Relaxed crystal structures

ZnHfRuO6 (P6322), relaxed in r2SCAN:
{"group": "P6_322", "cell": {"a": 4.986, "c": 9.424}, "sites": [["Zn", "2c", "1/3", "2/3", 0.25], ["Hf", "2a", 0, 0, 0], ["Ru", "2d", "1/3", "2/3", 0.75], ["O", "12i", 0.0212, 0.3449, 0.8649]]}

ZnHfRuO6 (P-31c), relaxed in r2SCAN:
{"group": "P-31c", "cell": {"a": 5.066, "c": 9.036}, "sites": [["Zn", "2c", "1/3", "2/3", 0.25], ["Hf", "2b", 0, 0, 0], ["Ru", "2d", "1/3", "2/3", 0.75], ["O", "12i", 0.0242, 0.3519, 0.8692]]}

ZnHfRuO6 (P321), relaxed in r2SCAN:
{"group": "P321", "cell": {"a": 8.636, "c": 4.691}, "sites": [["Hf", "3e", 0.3668, 0, 0], ["Zn", "3f", 0.7065, 0, 0.5], ["Ru", "1a", 0, 0, 0], ["Ru", "2d", "1/3", "2/3", 0.4948], ["O", "6g", 0.1198, 0.9092, 0.7747], ["O", "6g", 0.4236, 0.5469, 0.7277], ["O", "6g", 0.2327, 0.7773, 0.2664]]}

ZnHfRuO6 (P42nm), relaxed in r2SCAN:
{"group": "P4_2nm", "cell": {"a": 4.697, "c": 9.268}, "sites": [["Ru", "2a", 0, 0, 0], ["Hf", "2a", 0, 0, 0.331], ["Zn", "2a", 0, 0, 0.6653], ["O", "4c", 0.2847, 0.2847, -0.0036], ["O", "4c", 0.3071, 0.3071, 0.3469], ["O", "4c", 0.3064, 0.3064, 0.6556]]}

ZnHfRuO6 (P321), relaxed in r2SCAN:
{"group": "P321", "cell": {"a": 8.722, "c": 4.539}, "sites": [["Hf", "3e", 0.3617, 0, 0], ["Ru", "3f", 0.6891, 0, 0.5], ["Zn", "1a", 0, 0, 0], ["Zn", "2d", "1/3", "2/3", 0.4953], ["O", "6g", 0.1103, 0.8827, 0.7528], ["O", "6g", 0.4267, 0.5304, 0.7315], ["O", "6g", 0.2114, 0.7828, 0.2641]]}

ZnHfRuO6 (P21/c), relaxed in r2SCAN:
{"group": "P2_1/c", "cell": {"a": 5.424, "b": 5.026, "c": 28.451, "beta": 91.01}, "sites": [["Hf", "4e", 0.9629, 0.2505, 0.0409], ["Hf", "4e", 0.5374, 0.7423, 0.0409], ["Ru", "4e", 0.0983, 0.7486, 0.1324], ["Ru", "4e", 0.8877, 0.256, 0.2102], ["Zn", "4e", 0.4499, 0.2648, 0.125], ["Zn", "4e", 0.572, 0.7632, 0.2111], ["O", "4e", 0.2565, 0.011, 0.0031], ["O", "4e", 0.2353, 0.5098, 0.0095], ["O", "4e", 0.8815, 0.8909, 0.0832], ["O", "4e", 0.6416, 0.3944, 0.0723], ["O", "4e", 0.1255, 0.4227, 0.0979], ["O", "4e", 0.3591, 0.9103, 0.0947], ["O", "4e", 0.8662, 0.5849, 0.1713], ["O", "4e", 0.6364, 0.0991, 0.1756], ["O", "4e", 0.1044, 0.0675, 0.1701], ["O", "4e", 0.3493, 0.5931, 0.1665], ["O", "4e", 0.8727, 0.94, 0.2506], ["O", "4e", 0.6558, 0.4289, 0.2458]]}

ZnHfRuO6 (Pnc2), relaxed in r2SCAN:
{"group": "Pnc2", "cell": {"a": 5.103, "b": 4.634, "c": 17.059}, "sites": [["Ru", "2a", 0, 0, 0.057], ["Zn", "2a", 0, 0, 0.3989], ["Hf", "2a", 0, 0, 0.728], ["Ru", "2b", 0.5, 0, 0.2889], ["Zn", "2b", 0.5, 0, 0.6168], ["Hf", "2b", 0.5, 0, 0.9492], ["O", "4c", 0.1396, 0.254, 0.1312], ["O", "4c", 0.1648, 0.2738, 0.4746], ["O", "4c", 0.1917, 0.2704, 0.7991], ["O", "4c", 0.6548, 0.2547, 0.2156], ["O", "4c", 0.6865, 0.2789, 0.5471], ["O", "4c", 0.6662, 0.2779, 0.8735]]}

ZnHfRuO6 (P-421m), relaxed in r2SCAN:
{"group": "P-42_1m", "cell": {"a": 4.829, "c": 8.888}, "sites": [["Zn", "2a", 0, 0, 0], ["Ru", "2c", 0, 0.5, 0.7547], ["Hf", "2c", 0, 0.5, 0.3975], ["O", "4e", 0.2711, 0.7711, 0.7495], ["O", "4e", 0.2979, 0.7979, 0.1017], ["O", "4e", 0.307, 0.807, 0.4147]]}

ZnHfRuO6 (P321), relaxed in r2SCAN+rVV10:
{"group": "P321", "cell": {"a": 8.611, "c": 4.672}, "sites": [["Hf", "3e", 0.3675, 0, 0], ["Zn", "3f", 0.7065, 0, 0.5], ["Ru", "1a", 0, 0, 0], ["Ru", "2d", "1/3", "2/3", 0.4934], ["O", "6g", 0.1203, 0.9097, 0.7733], ["O", "6g", 0.423, 0.5461, 0.7269], ["O", "6g", 0.2314, 0.7765, 0.2642]]}

ZnHfRuO6 (P212121), relaxed in r2SCAN+rVV10:
{"group": "P2_12_12_1", "cell": {"a": 9.898, "b": 8.677, "c": 4.653}, "sites": [["Ru", "4a", 0.8723, 0.2417, 0.2571], ["Hf", "4a", 0.8973, 0.5619, 0.7578], ["Zn", "4a", 0.8506, 0.8905, 0.2527], ["O", "4a", 0.0342, 0.2429, 0.4864], ["O", "4a", 0.791, 0.4086, 0.4873], ["O", "4a", 0.8022, 0.0881, 0.4831], ["O", "4a", 0.715, 0.2663, 0.0325], ["O", "4a", 0.9632, 0.3973, 0.0306], ["O", "4a", 0.9439, 0.0847, 0.0141]]}

ZnHfRuO6 (Pbcn), relaxed in r2SCAN+rVV10:
{"group": "Pbcn", "cell": {"a": 4.571, "b": 16.892, "c": 5.155}, "sites": [["Hf", "4c", 0, 0.0566, 0.25], ["Ru", "4c", 0, 0.3751, 0.25], ["Zn", "4c", 0, 0.7255, 0.25], ["O", "8d", 0.2734, 0.1288, 0.4402], ["O", "8d", 0.2591, 0.4589, 0.404], ["O", "8d", 0.2701, 0.8009, 0.4167]]}

ZnHfRuO6 (Pna21), relaxed in r2SCAN:
{"group": "Pna2_1", "cell": {"a": 9.621, "b": 5.17, "c": 9.154}, "sites": [["Zn", "4a", 0.9457, 0.4042, 0.25], ["Ru", "4a", 0.1407, 0.8998, 0.0803], ["Hf", "4a", 0.1303, 0.907, 0.4214], ["O", "4a", 0.0339, 0.7407, 0.2452], ["O", "4a", 0.7453, 0.4568, 0.2465], ["O", "4a", 1.0049, 0.1848, 0.0908], ["O", "4a", 0.9921, 0.2155, 0.4288], ["O", "4a", 0.2363, 0.6036, 0.0628], ["O", "4a", 0.2508, 0.5832, 0.4575]]}

ZnHfRuO6 (P-421m), relaxed in r2SCAN+rVV10:
{"group": "P-42_1m", "cell": {"a": 4.819, "c": 8.831}, "sites": [["Zn", "2a", 0, 0, 0], ["Ru", "2c", 0, 0.5, 0.7551], ["Hf", "2c", 0, 0.5, 0.3961], ["O", "4e", 0.2718, 0.7718, 0.7515], ["O", "4e", 0.2968, 0.7968, 0.1016], ["O", "4e", 0.3069, 0.8069, 0.4148]]}

ZnHfRuO6 (P2/c), relaxed in r2SCAN:
{"group": "P2/c", "cell": {"a": 4.678, "b": 33.721, "c": 5.125, "beta": 90.91}, "sites": [["Zn", "2e", 0, 0.1094, 0.25], ["Zn", "2e", 0, 0.2702, 0.25], ["Zn", "2e", 0, 0.7855, 0.25], ["Zn", "2f", 0.5, 0.0282, 0.25], ["Hf", "2e", 0, 0.4417, 0.25], ["Hf", "2e", 0, 0.6186, 0.25], ["Hf", "2f", 0.5, 0.3519, 0.25], ["Hf", "2f", 0.5, 0.53, 0.25], ["Ru", "2e", 0, 0.9461, 0.25], ["Ru", "2f", 0.5, 0.1882, 0.25], ["Ru", "2f", 0.5, 0.7042, 0.25], ["Ru", "2f", 0.5, 0.864, 0.25], ["O", "4g", 0.2073, 0.0615, 0.0547], ["O", "4g", 0.2395, 0.2211, 0.1073], ["O", "4g", 0.2292, 0.3923, 0.0861], ["O", "4g", 0.231, 0.4304, 0.5846], ["O", "4g", 0.241, 0.0998, 0.5972], ["O", "4g", 0.2437, 0.263, 0.6055], ["O", "4g", 0.2573, 0.0199, 0.6123], ["O", "4g", 0.2686, 0.4807, 0.0804], ["O", "4g", 0.2754, 0.3426, 0.5865], ["O", "4g", 0.2766, 0.3044, 0.0632], ["O", "4g", 0.281, 0.1798, 0.569], ["O", "4g", 0.2919, 0.1433, 0.0702]]}

ZnHfRuO6 (P-1), relaxed in r2SCAN:
{"group": "P-1", "cell": {"a": 4.664, "b": 5.125, "c": 33.885, "alpha": 89.85, "beta": 88.91, "gamma": 89.76}, "sites": [["Zn", "2i", 0.0085, 0.2282, 0.0296], ["Zn", "2i", 0.0411, 0.2548, 0.1909], ["Zn", "2i", 0.4593, 0.7449, 0.8902], ["Zn", "2i", 0.4658, 0.7476, 0.7291], ["Hf", "2i", 0.004, 0.7505, 0.47], ["Hf", "2i", 0.0207, 0.2532, 0.3525], ["Hf", "2i", 0.4841, 0.2481, 0.6181], ["Hf", "2i", 0.4919, 0.749, 0.5583], ["Ru", "2i", 0.0242, 0.7682, 0.1367], ["Ru", "2i", 0.0252, 0.7546, 0.2972], ["Ru", "2i", 0.4732, 0.2508, 0.7825], ["Ru", "2i", 0.4921, 0.2633, 0.9465], ["O", "2i", 0.1529, 0.5493, 0.8575], ["O", "2i", 0.1957, 0.5592, 0.6945], ["O", "2i", 0.2061, 0.0862, 0.8197], ["O", "2i", 0.21, 0.0812, 0.6576], ["O", "2i", 0.2134, 0.0943, 0.8998], ["O", "2i", 0.215, 0.115, 0.9796], ["O", "2i", 0.221, 0.0933, 0.739], ["O", "2i", 0.2291, 0.5814, 0.5191], ["O", "2i", 0.2344, 0.0821, 0.4809], ["O", "2i", 0.2473, 0.0662, 0.3053], ["O", "2i", 0.2492, 0.0621, 0.143], ["O", "2i", 0.2519, 0.588, 0.3425], ["O", "2i", 0.2547, 0.5822, 0.6074], ["O", "2i", 0.2557, 0.5496, 0.7767], ["O", "2i", 0.2586, 0.0818, 0.5693], ["O", "2i", 0.2606, 0.5621, 0.9384], ["O", "2i", 0.2704, 0.604, 0.0203], ["O", "2i", 0.2777, 0.5842, 0.4307], ["O", "2i", 0.2843, 0.086, 0.3926], ["O", "2i", 0.2836, 0.5985, 0.2609], ["O", "2i", 0.2842, 0.608, 0.181], ["O", "2i", 0.3058, 0.6008, 0.0999], ["O", "2i", 0.329, 0.053, 0.0613], ["O", "2i", 0.3372, 0.0636, 0.2232]]}
